Relaxed structures: Cu2HfSe3

In Cu2HfSe3, every Cu atom was replaced by Ag or Au. Each began in the structure of Cu2HfSe3, and the atoms and the lattice relaxed within its symmetry.

Cu2HfSe3 (C2/m), relaxed in HSE06 (VASP):
{"group": "C2/m", "cell": {"a": 19.167, "b": 3.861, "c": 6.868, "beta": 95.67}, "sites": [["Cu", "4i", 0.0433, 0, 0.163], ["Cu", "4i", 0.207, 0.5, 0.4486], ["Hf", "4i", 0.148, 0.5, 0.052], ["Se", "4i", 0.0827, 0.5, 0.3547], ["Se", "4i", 0.0881, 0, 0.8389], ["Se", "4i", 0.2447, 0, 0.2126]]}

Cu2HfSe3 (C2/m), relaxed in PBEsol (GPAW):
{"group": "C2/m", "cell": {"a": 18.941, "b": 3.813, "c": 6.737, "beta": 96.34}, "sites": [["Cu", "4i", 0.045, 0, 0.159], ["Cu", "4i", 0.2094, 0.5, 0.4385], ["Hf", "4i", 0.1467, 0.5, 0.0462], ["Se", "4i", 0.0825, 0.5, 0.3612], ["Se", "4i", 0.0846, 0, 0.8246], ["Se", "4i", 0.2457, 0, 0.2134]]}

Ag2HfSe3 (C2/m), relaxed in PBEsol (GPAW):
{"group": "C2/m", "cell": {"a": 19.643, "b": 3.908, "c": 7.092, "beta": 90.27}, "sites": [["Ag", "4i", 0.0323, 0, 0.8278], ["Ag", "4i", 0.2001, 0.5, 0.5165], ["Hf", "4i", 0.149, 0.5, 0.9295], ["Se", "4i", 0.077, 0.5, 0.6268], ["Se", "4i", 0.1035, 0, 0.1512], ["Se", "4i", 0.2395, 0, 0.8068]]}

Au2HfSe3 (C2/m), relaxed in PBEsol (GPAW):
{"group": "C2/m", "cell": {"a": 19.289, "b": 3.938, "c": 7.209, "beta": 93.43}, "sites": [["Au", "4i", 0.0414, 0, 0.164], ["Au", "4i", 0.1976, 0.5, 0.4957], ["Hf", "4i", 0.149, 0.5, 0.078], ["Se", "4i", 0.0742, 0.5, 0.379], ["Se", "4i", 0.1019, 0, 0.8476], ["Se", "4i", 0.2438, 0, 0.1838]]}

Au2HfSe3 (C2/m), relaxed in r2SCAN (VASP):
{"group": "C2/m", "cell": {"a": 19.433, "b": 3.965, "c": 7.495, "beta": 94.35}, "sites": [["Au", "4i", 0.0433, 0, 0.156], ["Au", "4i", 0.1965, 0.5, 0.5145], ["Hf", "4i", 0.1507, 0.5, 0.0742], ["Se", "4i", 0.0794, 0.5, 0.3618], ["Se", "4i", 0.1015, 0, 0.8541], ["Se", "4i", 0.2437, 0, 0.1824]]}
